Relaxed structures from a DFT study of the reaction Mg* + In(CH3)3(g) → [1 In in Mg's place, with 1 CH3 adsorbed]* + Mg(CH3)2(g) at a top Mg atom (originally bonded to 5 O) on bare MgO(100)

They can include metastable forms and reference structures, such as a clean host or a free molecule. Learned potentials proposed many of the starting structures, and made any amorphous part.

A slab (CH3InMg47O48), relaxed in r2SCAN+rVV10 with the first 32 atoms held:
100
Lattice="11.8655 0 0 0 11.8655 0 0 0 25" pbc="T T F"
O 1.464 1.476 6
O 4.431 1.476 6
O 7.397 1.476 6
O 10.364 1.476 6
Mg 2.948 2.96 6.04
Mg 5.915 2.96 6.04
Mg 8.881 2.96 6.04
Mg 11.847 2.96 6.04
O 1.464 4.442 6
O 4.431 4.442 6
O 7.397 4.442 6
O 10.364 4.442 6
Mg 2.948 5.926 6.04
Mg 5.915 5.926 6.04
Mg 8.881 5.926 6.04
Mg 11.847 5.926 6.04
O 1.464 7.408 6
O 4.431 7.408 6
O 7.397 7.408 6
O 10.364 7.408 6
Mg 2.948 8.892 6.04
Mg 5.915 8.892 6.04
Mg 8.881 8.892 6.04
Mg 11.847 8.892 6.04
O 1.464 10.375 6
O 4.431 10.375 6
O 7.397 10.375 6
O 10.364 10.375 6
Mg 2.948 11.859 6.04
Mg 5.915 11.859 6.04
Mg 8.881 11.859 6.04
Mg 11.847 11.859 6.04
Mg 1.466 1.472 8.114
Mg 4.452 1.497 8.136
Mg 7.376 1.497 8.136
Mg 10.362 1.473 8.115
O 2.946 2.959 8.128
O 5.914 2.959 8.105
O 8.883 2.959 8.128
O 11.847 2.959 8.118
Mg 1.466 4.446 8.115
Mg 4.452 4.421 8.136
Mg 7.376 4.421 8.136
Mg 10.362 4.446 8.115
O 2.948 5.925 8.123
O 5.914 5.928 8.127
O 8.88 5.925 8.123
O 11.847 5.927 8.119
Mg 1.464 7.41 8.117
Mg 4.428 7.407 8.115
Mg 7.401 7.407 8.114
Mg 10.364 7.41 8.117
O 2.946 8.892 8.119
O 5.914 8.892 8.118
O 8.883 8.892 8.119
O 11.847 8.892 8.119
Mg 1.464 10.374 8.117
Mg 4.428 10.377 8.115
Mg 7.401 10.377 8.115
Mg 10.365 10.375 8.117
O 2.948 11.858 8.123
O 5.915 11.856 8.128
O 8.881 11.858 8.123
O 11.847 11.856 8.119
O 1.458 1.474 10.237
O 10.371 1.474 10.237
Mg 2.908 2.959 10.188
Mg 8.92 2.959 10.188
Mg 11.847 2.959 10.195
O 1.458 4.444 10.237
O 10.37 4.444 10.237
Mg 2.932 5.942 10.201
Mg 8.897 5.942 10.201
Mg 11.847 5.925 10.198
Mg 5.915 5.965 10.188
O 1.462 7.411 10.24
O 4.429 7.415 10.237
O 7.399 7.416 10.237
O 10.366 7.411 10.24
Mg 2.947 8.892 10.198
Mg 5.914 8.892 10.195
Mg 8.881 8.892 10.199
Mg 11.847 8.892 10.201
O 1.462 10.372 10.24
O 4.429 10.369 10.237
O 7.4 10.368 10.237
O 10.366 10.372 10.24
Mg 2.932 11.842 10.201
Mg 5.915 11.819 10.188
Mg 8.898 11.842 10.201
Mg 11.848 11.858 10.198
O 4.398 1.443 10.252
O 7.431 1.443 10.252
O 4.398 4.475 10.252
O 7.43 4.476 10.252
In 5.915 2.959 10.832
C 5.931 2.945 13.015
H 5.635 1.965 13.396
H 6.928 3.173 13.395
H 5.236 3.688 13.411
